Relaxed structures from a DFT study of these cases:
- a single W adatom on bare monoclinic HfO2(-111)
- a 2-atom W cluster on bare monoclinic HfO2(-111)
- a 3-atom W cluster on bare monoclinic HfO2(-111)
- a 4-atom W cluster on bare monoclinic HfO2(-111)
- a 5-atom W cluster on bare monoclinic HfO2(-111)
- a 6-atom W cluster on bare monoclinic HfO2(-111)

They can include metastable forms and reference structures, such as a clean host or a free molecule. Learned potentials proposed many of the starting structures, and made any amorphous part.

A slab (Hf36O72W5), relaxed in r2SCAN+rVV10 with the first 36 atoms held:
113
Lattice="11.8704 0 0 -4.9449 11.0328 0 0 0 27.3" pbc="T T F"
O 7.924 3.174 2
O 2.319 6.852 2
O -3.286 10.529 2
O 10.59 0.416 2.448
O 4.985 4.093 2.448
O -0.62 7.771 2.448
O 4.385 0.5 2.553
O -1.22 4.177 2.553
O 5.045 7.855 2.553
O 8.164 0.628 2.949
Hf 9.442 2.306 2.904
O 2.559 4.306 2.949
Hf 3.837 5.984 2.904
O -3.046 7.983 2.949
Hf -1.768 9.662 2.904
O 1.771 1.988 3.136
O 8.036 5.665 3.136
O 2.431 9.343 3.136
Hf 3.79 2.556 3.16
Hf -1.815 6.234 3.16
Hf 4.451 9.911 3.16
Hf 6.25 0.095 3.445
Hf 0.579 0.316 3.425
Hf 0.645 3.772 3.445
Hf 6.844 3.994 3.425
Hf 6.91 7.45 3.445
Hf 1.239 7.671 3.425
O 5.826 2.098 3.943
O 0.221 5.776 3.943
O 6.486 9.454 3.943
O -0.571 2.208 4.154
O 5.695 5.886 4.154
O 0.09 9.564 4.154
O 8.513 3.06 4.492
O 2.908 6.738 4.492
O -2.697 10.416 4.492
O 3.745 2.878 5.131
O -1.891 6.555 5.107
O 4.385 10.221 5.144
O 6.645 0.174 5.507
O 1.026 3.819 5.502
O 7.277 7.544 5.489
O 0.232 0.268 5.731
O 6.497 3.926 5.741
O 0.889 7.638 5.715
Hf 5.503 2.02 6.032
Hf -0.122 5.707 6.049
Hf 6.137 9.38 6.032
O 4.224 0.433 6.21
Hf -0.29 2.232 6.305
O -1.375 4.091 6.266
Hf 5.989 5.91 6.302
O 4.899 7.781 6.287
Hf 0.372 9.588 6.275
O 9.619 1.663 6.54
Hf 8.544 3.529 6.499
O 4.054 5.338 6.543
Hf 2.937 7.199 6.509
Hf -2.666 10.895 6.471
O -1.587 9.065 6.552
Hf 2.784 3.772 6.719
Hf -2.843 7.442 6.703
Hf 8.374 0.066 6.758
O 8.034 5.513 7.021
O 1.783 1.838 7.058
O 2.423 9.177 7.073
O 1.662 5.617 7.165
O 7.236 1.908 7.315
O -4.003 9.285 7.275
O -1.12 6.691 7.523
O 4.548 2.874 7.641
O 5.206 10.297 7.663
O 5.943 6.193 8.347
O 0.404 10.046 8.306
O -0.314 2.427 8.366
O -2.44 10.931 8.612
O 8.839 3.588 8.662
O 3.201 7.243 8.691
O 2.45 3.639 8.81
O -3.259 7.322 8.813
O 3.094 10.979 8.87
O -0.113 5.03 9.115
Hf 1.46 1.722 9.262
Hf 7.607 5.422 9.341
Hf 1.883 5.583 9.331
Hf 2.083 9.079 9.343
Hf -3.671 9.353 9.314
Hf 7.634 1.971 9.362
O 0.737 7.46 9.5
Hf 4.513 3.116 9.615
Hf -1.279 6.934 9.552
Hf 5.148 10.626 9.637
O 6.52 3.7 9.74
O 0.242 0.108 9.823
O 6.261 8.815 9.757
O 5.737 1.356 9.861
Hf -1.203 3.538 9.881
Hf -0.565 10.756 9.877
Hf 5.06 7.116 10.012
O -1.822 8.975 10.152
O 3.288 1.611 10.319
O 9.49 1.577 10.255
O 4.065 5.086 10.277
O -2.347 5.365 10.482
O 3.887 9.157 10.559
O 0.534 2.789 10.833
O 6.681 6.305 10.799
O 0.852 9.726 10.842
W 0.94 7.177 11.567
W 2.996 5.896 11.861
W 0.831 4.357 12.066
W -1.013 5.73 12.196
W 3.205 8.207 12.236

A slab (Hf36O72W5), relaxed in r2SCAN+rVV10 with the first 36 atoms held:
113
Lattice="11.8704 0 0 -4.9449 11.0328 0 0 0 27.3" pbc="T T F"
O 7.924 3.174 2
O 2.319 6.852 2
O -3.286 10.529 2
O 10.59 0.416 2.448
O 4.985 4.093 2.448
O -0.62 7.771 2.448
O 4.385 0.5 2.553
O -1.22 4.177 2.553
O 5.045 7.855 2.553
O 8.164 0.628 2.949
Hf 9.442 2.306 2.904
O 2.559 4.306 2.949
Hf 3.837 5.984 2.904
O -3.046 7.983 2.949
Hf -1.768 9.662 2.904
O 1.771 1.988 3.136
O 8.036 5.665 3.136
O 2.431 9.343 3.136
Hf 3.79 2.556 3.16
Hf -1.815 6.234 3.16
Hf 4.451 9.911 3.16
Hf 6.25 0.095 3.445
Hf 0.579 0.316 3.425
Hf 0.645 3.772 3.445
Hf 6.844 3.994 3.425
Hf 6.91 7.45 3.445
Hf 1.239 7.671 3.425
O 5.826 2.098 3.943
O 0.221 5.776 3.943
O 6.486 9.454 3.943
O -0.571 2.208 4.154
O 5.695 5.886 4.154
O 0.09 9.564 4.154
O 8.513 3.06 4.492
O 2.908 6.738 4.492
O -2.697 10.416 4.492
O 3.736 2.891 5.136
O -1.891 6.565 5.118
O 4.397 10.234 5.133
O 6.642 0.168 5.499
O 1.027 3.815 5.503
O 7.291 7.544 5.495
O 0.242 0.276 5.728
O 6.494 3.941 5.735
O 0.889 7.635 5.722
Hf 5.489 2.025 6.03
Hf 6.15 9.376 6.031
Hf -0.129 5.714 6.06
O 4.222 0.432 6.187
O 4.881 7.79 6.229
Hf -0.286 2.238 6.289
O -1.379 4.098 6.261
Hf 5.99 5.928 6.285
Hf 0.369 9.591 6.273
O 9.624 1.669 6.524
Hf 8.532 3.537 6.493
Hf 2.933 7.174 6.494
Hf -2.663 10.902 6.48
O 4.065 5.337 6.564
O -1.574 9.065 6.571
Hf 8.383 0.088 6.724
Hf -2.826 7.441 6.743
Hf 2.773 3.776 6.752
O 1.773 1.845 7.094
O 8.014 5.517 7.058
O 2.439 9.167 7.055
O 1.646 5.592 7.188
O 7.217 1.908 7.284
O -3.987 9.3 7.28
O -1.126 6.651 7.574
O 5.213 10.291 7.642
O 4.535 2.855 7.655
O 5.97 6.387 8.308
O 0.439 10.103 8.303
O -0.317 2.483 8.351
O 8.833 3.518 8.596
O -2.371 10.95 8.616
O 3.23 7.205 8.659
O 3.089 11.014 8.817
O 2.464 3.681 8.851
O -3.209 7.366 8.852
Hf 2.168 9.071 9.229
Hf 1.469 1.763 9.301
Hf 7.616 1.96 9.342
O -0.1 5.057 9.281
Hf 7.599 5.457 9.344
Hf -3.612 9.385 9.329
Hf 1.881 5.671 9.4
O 0.776 7.475 9.385
Hf 4.511 3.131 9.629
Hf 5.156 10.625 9.609
O 6.513 3.723 9.65
Hf -1.256 6.858 9.657
O 0.275 0.154 9.798
Hf -1.28 3.505 9.809
O 6.355 8.86 9.818
O 5.748 1.359 9.945
Hf 5.074 7.206 9.923
Hf -0.539 10.73 9.889
O -1.792 9.015 10.219
O 3.288 1.611 10.335
O 9.47 1.589 10.252
O 4.182 5.119 10.298
O 9.439 5.297 10.308
O 3.957 9.11 10.275
O 6.629 6.335 10.792
O 0.922 9.576 10.842
O 0.45 2.859 10.859
W 0.984 7.502 11.631
W 2.996 5.598 11.927
W 0.903 4.516 11.964
W -0.534 6.21 12.845
W 1.747 6.62 13.756

A slab (Hf36O72W5), relaxed in r2SCAN+rVV10 with the first 36 atoms held:
113
Lattice="11.8704 0 0 -4.9449 11.0328 0 0 0 27.3" pbc="T T F"
O 7.924 3.174 2
O 2.319 6.852 2
O -3.286 10.529 2
O 10.59 0.416 2.448
O 4.985 4.093 2.448
O -0.62 7.771 2.448
O 4.385 0.5 2.553
O -1.22 4.177 2.553
O 5.045 7.855 2.553
O 8.164 0.628 2.949
Hf 9.442 2.306 2.904
O 2.559 4.306 2.949
Hf 3.837 5.984 2.904
O -3.046 7.983 2.949
Hf -1.768 9.662 2.904
O 1.771 1.988 3.136
O 8.036 5.665 3.136
O 2.431 9.343 3.136
Hf 3.79 2.556 3.16
Hf -1.815 6.234 3.16
Hf 4.451 9.911 3.16
Hf 6.25 0.095 3.445
Hf 0.579 0.316 3.425
Hf 0.645 3.772 3.445
Hf 6.844 3.994 3.425
Hf 6.91 7.45 3.445
Hf 1.239 7.671 3.425
O 5.826 2.098 3.943
O 0.221 5.776 3.943
O 6.486 9.454 3.943
O -0.571 2.208 4.154
O 5.695 5.886 4.154
O 0.09 9.564 4.154
O 8.513 3.06 4.492
O 2.908 6.738 4.492
O -2.697 10.416 4.492
O 3.743 2.881 5.129
O -1.875 6.571 5.136
O 4.384 10.252 5.127
O 6.64 0.188 5.503
O 1.033 3.851 5.493
O 7.291 7.501 5.503
O 0.221 0.278 5.725
O 6.51 3.95 5.731
O 0.885 7.624 5.736
Hf 5.497 2.017 6.03
Hf -0.124 5.704 6.024
Hf 6.14 9.385 6.05
O 4.226 0.432 6.217
O -1.393 4.106 6.181
O 4.882 7.776 6.238
Hf -0.293 2.239 6.271
Hf 5.982 5.915 6.28
Hf 0.378 9.611 6.309
Hf 8.544 3.545 6.497
O 4.021 5.353 6.524
Hf 2.92 7.224 6.486
Hf -2.672 10.858 6.485
O 9.644 1.688 6.597
O -1.554 9.02 6.569
Hf 2.779 3.775 6.708
Hf 8.383 0.07 6.758
Hf -2.838 7.453 6.764
O 1.781 1.824 7.029
O 8.029 5.522 7.108
O 2.404 9.201 7.061
O -3.976 9.283 7.2
O 7.224 1.933 7.296
O 1.604 5.588 7.271
O 4.553 2.933 7.632
O -1.075 6.537 7.646
O 5.125 10.234 7.624
O -0.203 2.79 8.285
O 5.94 6.213 8.328
O 0.349 10.041 8.343
O 8.849 3.57 8.626
O 3.204 7.194 8.578
O -2.316 10.942 8.63
O 2.443 3.677 8.798
O 8.018 0.004 8.871
O -3.137 7.388 8.858
Hf 1.529 1.753 9.198
O 0.113 0.189 9.316
Hf 7.613 2.018 9.344
Hf 1.992 5.646 9.323
Hf 7.695 5.501 9.363
Hf 1.99 9.145 9.369
Hf -3.649 9.437 9.382
O 6.229 8.735 9.522
Hf 4.512 3.277 9.594
Hf -1.099 6.802 9.623
O 0.906 7.403 9.659
Hf 5.048 10.524 9.666
O 5.699 1.509 9.832
O 6.544 3.839 9.778
Hf 4.939 7.126 9.804
Hf -1.213 3.402 9.86
O 0.128 5.045 9.923
Hf -0.545 10.898 9.997
O 9.458 1.625 10.232
O 3.853 5.28 10.248
O 3.307 1.803 10.292
O -2.33 5.297 10.331
O 3.863 8.95 10.312
O -1.411 8.745 10.361
O 0.276 2.316 10.832
O 6.64 6.537 10.846
O 1.042 10.029 10.816
W 0.432 0.352 11.568
W 7.028 8.558 11.645
W -2.574 9.264 11.922
W 2.261 0.191 13.259
W 7.095 10.134 13.555

A slab (Hf36O72W5), relaxed in r2SCAN+rVV10 with the first 36 atoms held:
113
Lattice="11.8704 0 0 -4.9449 11.0328 0 0 0 27.3" pbc="T T F"
O 7.924 3.174 2
O 2.319 6.852 2
O -3.286 10.529 2
O 10.59 0.416 2.448
O 4.985 4.093 2.448
O -0.62 7.771 2.448
O 4.385 0.5 2.553
O -1.22 4.177 2.553
O 5.045 7.855 2.553
O 8.164 0.628 2.949
Hf 9.442 2.306 2.904
O 2.559 4.306 2.949
Hf 3.837 5.984 2.904
O -3.046 7.983 2.949
Hf -1.768 9.662 2.904
O 1.771 1.988 3.136
O 8.036 5.665 3.136
O 2.431 9.343 3.136
Hf 3.79 2.556 3.16
Hf -1.815 6.234 3.16
Hf 4.451 9.911 3.16
Hf 6.25 0.095 3.445
Hf 0.579 0.316 3.425
Hf 0.645 3.772 3.445
Hf 6.844 3.994 3.425
Hf 6.91 7.45 3.445
Hf 1.239 7.671 3.425
O 5.826 2.098 3.943
O 0.221 5.776 3.943
O 6.486 9.454 3.943
O -0.571 2.208 4.154
O 5.695 5.886 4.154
O 0.09 9.564 4.154
O 8.513 3.06 4.492
O 2.908 6.738 4.492
O -2.697 10.416 4.492
O 3.734 2.9 5.133
O -1.896 6.573 5.11
O 4.411 10.255 5.13
O 6.638 0.184 5.495
O 1.036 3.808 5.506
O 7.3 7.544 5.5
O 0.243 0.272 5.74
O 6.495 3.95 5.732
O 0.891 7.642 5.724
Hf 5.476 2.026 6.026
Hf -0.129 5.713 6.037
Hf 6.176 9.372 6.048
O 4.211 0.434 6.196
O -1.374 4.082 6.225
O 4.87 7.798 6.178
Hf -0.28 2.232 6.298
Hf 5.98 5.937 6.259
Hf 0.364 9.614 6.289
O 9.633 1.672 6.54
Hf 8.542 3.546 6.481
Hf 2.924 7.201 6.481
Hf -2.678 10.867 6.518
O 4.057 5.353 6.586
O -1.558 9.041 6.569
Hf 8.389 0.096 6.704
Hf 2.765 3.779 6.74
Hf -2.825 7.46 6.766
O 2.425 9.207 7.027
O 1.786 1.816 7.135
O 8.006 5.527 7.069
O 1.637 5.605 7.21
O 7.206 1.913 7.273
O -3.988 9.302 7.324
O -1.154 6.537 7.541
O 4.52 2.88 7.647
O 5.187 10.251 7.651
O 6.014 6.495 8.265
O 0.402 10.147 8.334
O -0.301 2.521 8.357
O 8.832 3.509 8.566
O 3.271 7.287 8.623
O -2.29 10.85 8.661
O 8.048 0.014 8.815
O 2.429 3.714 8.828
O -3.102 7.427 8.893
O 0.856 7.503 9.246
Hf 2.152 9.129 9.184
Hf 1.455 1.788 9.342
Hf 7.591 1.986 9.311
Hf 7.61 5.476 9.284
Hf 2.036 5.708 9.367
O 6.483 3.789 9.545
O 0 4.991 9.466
Hf -3.569 9.392 9.546
Hf 4.467 3.286 9.595
Hf -1.141 6.749 9.626
Hf 5.153 10.594 9.609
O 0.237 0.193 9.729
Hf -1.323 3.379 9.868
Hf 5.08 7.189 9.874
O 6.374 8.882 9.882
O 5.734 1.455 9.979
Hf -0.537 10.908 9.959
O 3.989 5.279 10.131
O 9.45 1.59 10.274
O 3.299 1.746 10.296
O 3.944 9.07 10.299
O 9.334 5.101 10.38
O 6.607 6.291 10.758
O 1.028 9.724 10.808
O 0.521 2.906 10.909
O -2.288 10.036 11.105
W 0.55 7.737 11.522
W 0.454 4.865 11.589
W -1.642 8.371 11.984
W -1.789 5.949 12.209
W 0.1 6.479 13.566

A slab (Hf36O72W5), relaxed in PBEsol with the first 36 atoms held:
113
Lattice="11.8704 0 0 -4.9449 11.0328 0 0 0 27.3" pbc="T T F"
O 7.924 3.174 2
O 2.319 6.852 2
O -3.286 10.529 2
O 10.59 0.416 2.448
O 4.985 4.093 2.448
O -0.62 7.771 2.448
O 4.385 0.5 2.553
O -1.22 4.177 2.553
O 5.045 7.855 2.553
O 8.164 0.628 2.949
Hf 9.442 2.306 2.904
O 2.559 4.306 2.949
Hf 3.837 5.984 2.904
O -3.046 7.983 2.949
Hf -1.768 9.662 2.904
O 1.771 1.988 3.136
O 8.036 5.665 3.136
O 2.431 9.343 3.136
Hf 3.79 2.556 3.16
Hf -1.815 6.234 3.16
Hf 4.451 9.911 3.16
Hf 6.25 0.095 3.445
Hf 0.579 0.316 3.425
Hf 0.645 3.772 3.445
Hf 6.844 3.994 3.425
Hf 6.91 7.45 3.445
Hf 1.239 7.671 3.425
O 5.826 2.098 3.943
O 0.221 5.776 3.943
O 6.486 9.454 3.943
O -0.571 2.208 4.154
O 5.695 5.886 4.154
O 0.09 9.564 4.154
O 8.513 3.06 4.492
O 2.908 6.738 4.492
O -2.697 10.416 4.492
O 3.745 2.874 5.13
O -1.895 6.552 5.106
O 4.383 10.223 5.143
O 6.644 0.176 5.506
O 1.024 3.819 5.501
O 7.273 7.546 5.485
O 0.234 0.269 5.726
O 6.499 3.924 5.736
O 0.89 7.637 5.712
Hf 5.503 2.015 6.027
Hf -0.125 5.702 6.046
Hf 6.131 9.377 6.025
O 4.224 0.431 6.212
Hf -0.287 2.234 6.303
O -1.38 4.09 6.257
Hf 5.991 5.911 6.294
O 4.896 7.778 6.284
Hf 0.378 9.589 6.275
O 9.622 1.666 6.548
Hf 8.541 3.528 6.499
O 4.059 5.337 6.543
Hf 2.931 7.199 6.51
O -1.587 9.07 6.549
Hf -2.669 10.894 6.468
Hf 2.788 3.772 6.718
Hf -2.847 7.45 6.697
Hf 8.374 0.065 6.764
O 8.027 5.514 7.019
O 1.783 1.837 7.058
O 2.421 9.176 7.071
O 1.668 5.612 7.153
O 7.241 1.908 7.313
O -4.004 9.284 7.268
O -1.121 6.712 7.509
O 4.55 2.872 7.634
O 5.202 10.291 7.656
O 5.941 6.198 8.344
O 0.407 10.042 8.309
O -0.304 2.437 8.362
O -2.445 10.93 8.613
O 8.839 3.606 8.671
O 3.194 7.237 8.694
O 2.455 3.634 8.81
O -3.269 7.318 8.804
O 3.09 10.975 8.872
O -0.139 5.038 9.041
Hf 1.46 1.717 9.255
Hf 7.593 5.423 9.336
Hf 1.865 5.567 9.32
Hf -3.675 9.354 9.304
Hf 7.643 1.973 9.357
Hf 2.083 9.074 9.365
Hf -1.294 6.939 9.528
O 0.731 7.45 9.504
Hf 4.517 3.104 9.61
Hf 5.147 10.63 9.628
O 6.521 3.696 9.736
O 0.24 0.109 9.817
O 6.261 8.815 9.756
O 5.744 1.352 9.869
Hf -1.188 3.56 9.871
Hf -0.565 10.754 9.87
Hf 5.05 7.116 9.996
O -1.826 8.965 10.136
O 9.495 1.576 10.236
O 3.291 1.602 10.309
O 4.103 5.068 10.293
O -2.331 5.384 10.501
O 3.901 9.17 10.57
O 0.53 2.785 10.833
O 6.665 6.305 10.796
O 0.823 9.707 10.857
W 0.93 7.194 11.545
W 2.983 5.88 11.811
W 0.828 4.389 12.005
W -1.016 5.729 12.176
W 3.154 8.223 12.193

A slab (Hf36O72W5), relaxed in rev-vdW-DF2 with the first 36 atoms held:
113
Lattice="11.8704 0 0 -4.9449 11.0328 0 0 0 27.3" pbc="T T F"
O 7.924 3.174 2
O 2.319 6.852 2
O -3.286 10.529 2
O 10.59 0.416 2.448
O 4.985 4.093 2.448
O -0.62 7.771 2.448
O 4.385 0.5 2.553
O -1.22 4.177 2.553
O 5.045 7.855 2.553
O 8.164 0.628 2.949
Hf 9.442 2.306 2.904
O 2.559 4.306 2.949
Hf 3.837 5.984 2.904
O -3.046 7.983 2.949
Hf -1.768 9.662 2.904
O 1.771 1.988 3.136
O 8.036 5.665 3.136
O 2.431 9.343 3.136
Hf 3.79 2.556 3.16
Hf -1.815 6.234 3.16
Hf 4.451 9.911 3.16
Hf 6.25 0.095 3.445
Hf 0.579 0.316 3.425
Hf 0.645 3.772 3.445
Hf 6.844 3.994 3.425
Hf 6.91 7.45 3.445
Hf 1.239 7.671 3.425
O 5.826 2.098 3.943
O 0.221 5.776 3.943
O 6.486 9.454 3.943
O -0.571 2.208 4.154
O 5.695 5.886 4.154
O 0.09 9.564 4.154
O 8.513 3.06 4.492
O 2.908 6.738 4.492
O -2.697 10.416 4.492
O 3.739 2.875 5.146
O -1.896 6.551 5.12
O 4.377 10.218 5.158
O 6.648 0.174 5.521
O 1.029 3.821 5.515
O 7.276 7.546 5.5
O 0.23 0.265 5.746
O 0.89 7.634 5.731
O 6.494 3.922 5.758
Hf 5.501 2.017 6.048
Hf 6.133 9.378 6.047
Hf -0.122 5.705 6.063
O 4.221 0.429 6.235
Hf -0.289 2.232 6.329
O -1.379 4.09 6.284
Hf 5.99 5.91 6.323
O 4.893 7.776 6.317
Hf 0.376 9.588 6.301
Hf 8.537 3.522 6.521
Hf 2.927 7.19 6.533
Hf -2.673 10.886 6.489
O 9.618 1.659 6.558
O 4.053 5.332 6.566
O -1.589 9.06 6.563
Hf -2.847 7.436 6.728
Hf 8.373 0.056 6.793
Hf 2.781 3.762 6.751
O 8.029 5.509 7.046
O 1.779 1.832 7.087
O 2.421 9.168 7.106
O 1.656 5.608 7.207
O -4.009 9.275 7.307
O 7.232 1.9 7.351
O -1.11 6.703 7.553
O 4.554 2.872 7.676
O 5.209 10.291 7.698
O -0.318 2.418 8.406
O 5.929 6.175 8.389
O 0.389 10.016 8.355
O -2.445 10.92 8.647
O 8.837 3.594 8.704
O 3.197 7.234 8.745
O 2.445 3.622 8.859
O -3.266 7.303 8.851
O 3.09 10.967 8.918
O -0.137 5.024 9.138
Hf 1.453 1.707 9.311
Hf 7.635 1.964 9.411
Hf 7.59 5.415 9.398
Hf 1.873 5.561 9.393
Hf 2.08 9.069 9.421
Hf -3.677 9.339 9.358
Hf -1.288 6.912 9.591
O 0.732 7.441 9.581
Hf 4.509 3.096 9.665
Hf 5.146 10.621 9.688
O 6.517 3.689 9.811
O 6.253 8.797 9.784
O 0.241 0.094 9.896
O 5.734 1.34 9.912
Hf -1.207 3.532 9.941
Hf -0.575 10.744 9.933
Hf 5.035 7.107 10.059
O -1.831 8.951 10.212
O 9.483 1.573 10.322
O 3.279 1.593 10.389
O 4.075 5.061 10.35
O -2.346 5.36 10.567
O 3.9 9.164 10.645
O 0.522 2.767 10.9
O 6.659 6.295 10.868
O 0.836 9.725 10.922
W 0.932 7.175 11.646
W 2.985 5.869 11.923
W 0.82 4.356 12.113
W -1.029 5.707 12.28
W 3.158 8.225 12.302

A slab (Hf36O72W5), relaxed in PBEsol with the first 36 atoms held:
113
Lattice="11.8704 0 0 -4.9449 11.0328 0 0 0 27.3" pbc="T T F"
O 7.924 3.174 2
O 2.319 6.852 2
O -3.286 10.529 2
O 10.59 0.416 2.448
O 4.985 4.093 2.448
O -0.62 7.771 2.448
O 4.385 0.5 2.553
O -1.22 4.177 2.553
O 5.045 7.855 2.553
O 8.164 0.628 2.949
Hf 9.442 2.306 2.904
O 2.559 4.306 2.949
Hf 3.837 5.984 2.904
O -3.046 7.983 2.949
Hf -1.768 9.662 2.904
O 1.771 1.988 3.136
O 8.036 5.665 3.136
O 2.431 9.343 3.136
Hf 3.79 2.556 3.16
Hf -1.815 6.234 3.16
Hf 4.451 9.911 3.16
Hf 6.25 0.095 3.445
Hf 0.579 0.316 3.425
Hf 0.645 3.772 3.445
Hf 6.844 3.994 3.425
Hf 6.91 7.45 3.445
Hf 1.239 7.671 3.425
O 5.826 2.098 3.943
O 0.221 5.776 3.943
O 6.486 9.454 3.943
O -0.571 2.208 4.154
O 5.695 5.886 4.154
O 0.09 9.564 4.154
O 8.513 3.06 4.492
O 2.908 6.738 4.492
O -2.697 10.416 4.492
O 3.734 2.887 5.136
O -1.893 6.564 5.116
O 4.395 10.232 5.133
O 6.641 0.169 5.499
O 1.024 3.815 5.502
O 7.287 7.545 5.493
O 0.244 0.277 5.724
O 6.495 3.938 5.732
O 0.89 7.634 5.718
Hf 5.486 2.021 6.025
Hf 6.146 9.372 6.023
Hf -0.135 5.709 6.051
O 4.22 0.428 6.188
O 4.878 7.787 6.231
Hf -0.283 2.241 6.29
O -1.384 4.095 6.254
Hf 5.991 5.929 6.283
Hf 0.372 9.593 6.272
O 9.626 1.669 6.528
Hf 8.527 3.534 6.492
Hf 2.926 7.17 6.491
Hf -2.668 10.899 6.477
O 4.064 5.338 6.557
O -1.573 9.066 6.573
Hf 8.383 0.088 6.729
Hf -2.828 7.445 6.741
Hf 2.777 3.78 6.758
O 1.77 1.844 7.096
O 8.007 5.517 7.055
O 2.434 9.165 7.057
O 1.644 5.588 7.177
O 7.22 1.903 7.282
O -3.988 9.301 7.275
O 4.537 2.858 7.65
O -1.136 6.646 7.566
O 5.21 10.288 7.636
O -0.31 2.496 8.35
O 5.959 6.377 8.311
O 0.44 10.107 8.302
O 8.833 3.522 8.596
O -2.374 10.952 8.616
O 3.223 7.194 8.661
O -3.22 7.369 8.843
O 3.088 11.005 8.82
O 2.47 3.686 8.856
Hf 2.167 9.059 9.23
Hf 1.471 1.759 9.29
Hf 7.622 1.956 9.337
O -0.115 5.062 9.267
Hf 7.591 5.448 9.336
Hf -3.617 9.389 9.323
Hf 1.858 5.683 9.387
O 0.749 7.482 9.36
Hf 4.519 3.116 9.63
Hf -1.28 6.861 9.644
Hf 5.152 10.619 9.601
O 6.522 3.711 9.651
O 0.27 0.156 9.786
Hf -1.281 3.512 9.809
O 6.352 8.861 9.83
Hf 5.077 7.2 9.93
Hf -0.543 10.726 9.884
O 5.753 1.351 9.952
O 9.474 1.586 10.24
O -1.803 9.014 10.216
O 3.29 1.601 10.329
O 4.242 5.073 10.35
O 9.432 5.302 10.306
O 3.957 9.101 10.27
O 6.64 6.34 10.787
O 0.901 9.554 10.844
O 0.45 2.855 10.863
W 0.962 7.495 11.582
W 0.889 4.51 11.936
W 2.99 5.607 11.87
W -0.542 6.206 12.813
W 1.766 6.601 13.699

A slab (Hf36O72W5), relaxed in rev-vdW-DF2 with the first 36 atoms held:
113
Lattice="11.8704 0 0 -4.9449 11.0328 0 0 0 27.3" pbc="T T F"
O 7.924 3.174 2
O 2.319 6.852 2
O -3.286 10.529 2
O 10.59 0.416 2.448
O 4.985 4.093 2.448
O -0.62 7.771 2.448
O 4.385 0.5 2.553
O -1.22 4.177 2.553
O 5.045 7.855 2.553
O 8.164 0.628 2.949
Hf 9.442 2.306 2.904
O 2.559 4.306 2.949
Hf 3.837 5.984 2.904
O -3.046 7.983 2.949
Hf -1.768 9.662 2.904
O 1.771 1.988 3.136
O 8.036 5.665 3.136
O 2.431 9.343 3.136
Hf 3.79 2.556 3.16
Hf -1.815 6.234 3.16
Hf 4.451 9.911 3.16
Hf 6.25 0.095 3.445
Hf 0.579 0.316 3.425
Hf 0.645 3.772 3.445
Hf 6.844 3.994 3.425
Hf 6.91 7.45 3.445
Hf 1.239 7.671 3.425
O 5.826 2.098 3.943
O 0.221 5.776 3.943
O 6.486 9.454 3.943
O -0.571 2.208 4.154
O 5.695 5.886 4.154
O 0.09 9.564 4.154
O 8.513 3.06 4.492
O 2.908 6.738 4.492
O -2.697 10.416 4.492
O -1.896 6.564 5.131
O 4.391 10.231 5.148
O 3.73 2.89 5.151
O 6.645 0.17 5.512
O 1.03 3.817 5.516
O 7.292 7.546 5.508
O 0.239 0.272 5.744
O 0.888 7.631 5.738
O 6.492 3.937 5.753
Hf 5.486 2.024 6.045
Hf 6.147 9.374 6.046
Hf -0.132 5.713 6.074
O 4.217 0.428 6.208
Hf -0.284 2.239 6.313
O -1.384 4.094 6.281
Hf 5.991 5.929 6.308
O 4.875 7.786 6.256
Hf 0.371 9.593 6.296
O 9.623 1.663 6.544
Hf 8.525 3.528 6.514
Hf 2.923 7.164 6.516
Hf -2.672 10.893 6.499
O 4.062 5.332 6.582
O -1.576 9.059 6.589
Hf 8.381 0.079 6.757
Hf 2.771 3.769 6.787
Hf -2.829 7.434 6.772
O 1.768 1.84 7.124
O 8.01 5.513 7.085
O 2.432 9.162 7.089
O 1.638 5.583 7.228
O 7.211 1.898 7.321
O -3.994 9.292 7.316
O -1.126 6.643 7.607
O 4.536 2.847 7.692
O 5.215 10.283 7.681
O 0.425 10.094 8.346
O -0.324 2.471 8.392
O 5.957 6.37 8.352
O 8.834 3.516 8.632
O 3.223 7.197 8.704
O -2.374 10.946 8.653
O 2.46 3.672 8.903
O -3.215 7.357 8.893
O 3.086 11.002 8.863
Hf 1.464 1.752 9.349
O -0.11 5.05 9.326
Hf 2.159 9.059 9.282
Hf 7.615 1.952 9.391
Hf 7.593 5.447 9.394
O 0.757 7.471 9.438
Hf -3.619 9.379 9.377
Hf 1.874 5.665 9.461
Hf 4.508 3.115 9.68
O 6.512 3.712 9.709
Hf -1.27 6.848 9.706
Hf 5.148 10.612 9.662
O 0.268 0.146 9.865
Hf -1.286 3.495 9.869
O 6.346 8.847 9.875
Hf -0.549 10.72 9.948
O 5.747 1.345 10.007
Hf 5.064 7.189 9.984
O 9.463 1.583 10.318
O -1.808 9.008 10.292
O 3.28 1.596 10.405
O 4.196 5.091 10.375
O 9.432 5.287 10.382
O 3.945 9.098 10.35
O 0.449 2.844 10.929
O 6.634 6.327 10.856
O 0.91 9.566 10.911
W 0.962 7.492 11.692
W 0.891 4.496 12.04
W 2.991 5.606 11.984
W -0.562 6.205 12.912
W 1.761 6.614 13.823
